Relaxed structures: I4/mmm MoSi2(001) on Fm-3m LaS(100)

8 cells of MoSi2(001) on 5 of LaS(100), with [1-10] along [01-3]; the film is strained by +2.5% and +2.5% in the plane and −0.4% along its normal. The learned potential PET-MAD placed the film on the substrate, for up to three pairs of terminations. DFT then relaxed up to 6 Å on each side of the interface, with the rest of the substrate held and the rest of the film rigid, and the same atoms of each slab alone.

The interface (20 La, 24 Mo, 20 S and 48 Si atoms), relaxed in r2SCAN+rVV10:
112
Lattice="4.1477 8.2953 0 -8.2953 4.1477 0 0 0 35.84" pbc="T T F"
S -0.001 0.006 6.946
S -4.149 4.153 6.946
S -0.001 4.153 6.946
S -4.149 8.301 6.946
S -0.001 8.301 6.946
La -2.076 2.08 7.193
La -6.224 6.227 7.193
La -2.076 6.227 7.193
La 2.072 6.227 7.193
La -2.076 10.375 7.193
La 0 0.004 9.991
S -2.076 2.078 9.999
La -4.148 4.152 9.991
La 0 4.152 9.991
S -6.223 6.226 9.999
S -2.076 6.226 9.999
S 2.072 6.226 9.999
La -4.148 8.3 9.991
La 0 8.3 9.991
S -2.076 10.374 9.999
La -2.075 2.08 12.901
La -6.219 6.219 12.901
La -2.078 6.222 12.901
La -2.069 10.373 12.901
S -8.295 4.147 13.026
S -4.147 4.149 13.036
S 0 4.152 13.026
La 2.074 6.223 12.955
S -4.15 8.297 13.026
S 0.003 8.297 13.026
S -2.061 2.044 15.697
S -2.042 6.233 15.697
S -6.231 6.253 15.696
S -2.103 10.358 15.696
S 2.075 6.223 15.768
La -8.178 4.132 16.277
La -0.113 4.163 16.28
La -4.163 8.181 16.279
La 0.016 8.412 16.278
La -4.146 4.148 16.42
Si -2.054 3.154 18.799
Si -6.224 5.152 18.8
Si -3.139 6.236 18.8
Si -0.99 10.362 18.799
Si 1.182 4.111 18.87
Si -0.031 7.127 18.872
Si 2.985 8.341 18.873
Si -4.097 9.472 18.871
Mo 0.008 2.078 19.997
Mo -1.024 5.168 20.045
Mo -5.154 7.265 20.045
Mo -2.065 8.3 19.997
Mo 1.024 9.334 20.045
Mo -3.103 11.432 20.045
Mo -4.137 4.152 20.069
Mo 2.084 6.226 20.09
Si -2.078 3.092 21.294
Si 1.039 4.143 21.315
Si -6.199 5.212 21.293
Si -3.079 6.212 21.294
Si 0 7.27 21.315
Si 3.127 8.309 21.315
Si -4.129 9.329 21.315
Si -1.05 10.387 21.294
Si 0.009 2.078 22.594
Si -4.138 4.152 22.602
Si -1.029 5.183 22.604
Si 2.083 6.226 22.611
Si -5.17 7.261 22.604
Si -2.064 8.3 22.594
Si 1.041 9.339 22.604
Si -3.099 11.416 22.604
Mo -2.064 3.115 23.892
Mo 1.047 4.152 23.892
Mo -6.212 5.189 23.892
Mo -3.101 6.226 23.892
Mo 0.01 7.263 23.892
Mo 3.12 8.3 23.892
Mo -4.138 9.337 23.892
Mo -1.027 10.374 23.892
Si 0.009 2.078 25.157
Si -4.138 4.152 25.157
Si -1.028 5.189 25.157
Si 2.083 6.226 25.157
Si -5.175 7.263 25.157
Si -2.065 8.3 25.157
Si 1.046 9.337 25.157
Si -3.102 11.411 25.157
Si -2.061 3.115 26.442
Si 1.05 4.152 26.442
Si -6.208 5.189 26.442
Si -3.097 6.226 26.442
Si 0.013 7.263 26.442
Si 3.124 8.3 26.442
Si -4.134 9.337 26.442
Si -1.024 10.374 26.442
Mo 0.013 2.078 27.708
Mo -4.134 4.152 27.708
Mo -1.024 5.189 27.708
Mo 2.087 6.226 27.708
Mo -5.171 7.263 27.708
Mo -2.061 8.3 27.708
Mo 1.05 9.337 27.708
Mo -3.098 11.411 27.708
Si -2.059 3.114 28.907
Si 1.052 4.151 28.907
Si -6.206 5.188 28.907
Si -3.096 6.224 28.907
Si 0.015 7.261 28.907
Si 3.126 8.298 28.907
Si -4.133 9.335 28.907
Si -1.022 10.372 28.907

The strained slab of I4/mmm MoSi2(001) alone (24 Mo and 48 Si atoms), relaxed in r2SCAN+rVV10:
72
Lattice="4.1477 8.2953 0 -8.2953 4.1477 0 0 0 24" pbc="T T F"
Si -2.064 3.117 6.991
Si 1.046 4.154 6.991
Si -6.212 5.191 6.991
Si -3.101 6.228 6.991
Si 0.009 7.265 6.991
Si 3.12 8.301 6.991
Si -4.138 9.338 6.991
Si -1.028 10.375 6.991
Mo 0.009 2.08 8.159
Mo -4.138 4.154 8.159
Mo -1.028 5.191 8.159
Mo 2.083 6.228 8.159
Mo -5.175 7.264 8.159
Mo -2.064 8.301 8.159
Mo 1.046 9.338 8.159
Mo -3.101 11.412 8.159
Si -2.064 3.117 9.439
Si 1.046 4.154 9.439
Si -6.212 5.191 9.439
Si -3.101 6.228 9.439
Si 0.009 7.264 9.439
Si 3.12 8.301 9.439
Si -4.138 9.338 9.439
Si -1.027 10.375 9.439
Si 0.01 2.08 10.715
Si -4.138 4.153 10.715
Si -1.027 5.19 10.715
Si 2.083 6.227 10.715
Si -5.175 7.264 10.715
Si -2.064 8.301 10.715
Si 1.046 9.338 10.715
Si -3.101 11.412 10.715
Mo -2.064 3.116 12.005
Mo 1.047 4.154 12.005
Mo -6.212 5.19 12.005
Mo -3.101 6.227 12.005
Mo 0.01 7.264 12.005
Mo 3.12 8.301 12.005
Mo -4.138 9.338 12.005
Mo -1.027 10.375 12.005
Si 0.009 2.079 13.271
Si -4.138 4.153 13.271
Si -1.028 5.19 13.271
Si 2.083 6.227 13.271
Si -5.175 7.264 13.271
Si -2.065 8.301 13.271
Si 1.046 9.338 13.271
Si -3.102 11.412 13.271
Si -2.061 3.117 14.556
Si 1.05 4.154 14.556
Si -6.208 5.191 14.556
Si -3.097 6.228 14.556
Si 0.013 7.264 14.556
Si 3.124 8.301 14.556
Si -4.134 9.338 14.556
Si -1.024 10.375 14.556
Mo 0.013 2.08 15.821
Mo -4.134 4.154 15.821
Mo -1.024 5.19 15.821
Mo 2.087 6.227 15.821
Mo -5.171 7.264 15.821
Mo -2.061 8.301 15.821
Mo 1.05 9.338 15.821
Mo -3.098 11.412 15.821
Si -2.059 3.115 17.021
Si 1.052 4.152 17.021
Si -6.206 5.189 17.021
Si -3.096 6.226 17.021
Si 0.015 7.263 17.021
Si 3.126 8.3 17.021
Si -4.133 9.337 17.021
Si -1.022 10.373 17.021
